Relaxed surfaces of AgAlO2 (R-3m)

Miller indices refer to the conventional cell with roughly a = 2.9 Å, c = 18.3 Å. A slab's termination, or an adsorbate's site, needn't be the most stable one. Unless it was free, the lattice is the bulk crystal's, which may come from another functional.

A (01-12) slab (6 Ag, 6 Al and 12 O atoms), relaxed in r2SCAN:
24
Lattice="2.8799 0 0 0 6.3518 0 0 0 27.5406" pbc="T T F"
O 0 3.08 7.277
Ag 0 5.15 7.65
Al 1.44 2.134 7.883
O 0 0.846 8.231
O 1.44 2.401 9.7
Ag 1.44 4.457 10.134
Al 0 1.24 10.174
O 1.44 0.117 10.694
O 0 1.708 12.033
Al 1.44 0.578 12.575
Ag 0 3.749 12.559
O 0 5.785 13.107
O 1.44 1.043 14.433
Ag 1.44 3.078 14.982
Al 0 6.249 14.966
O 1.44 5.12 15.507
O 0 0.359 16.847
Ag 0 2.37 17.406
Al 1.44 5.588 17.366
O 0 4.426 17.84
O 1.44 5.981 19.309
Al 0 4.694 19.657
Ag 1.44 1.677 19.891
O 1.44 3.747 20.264
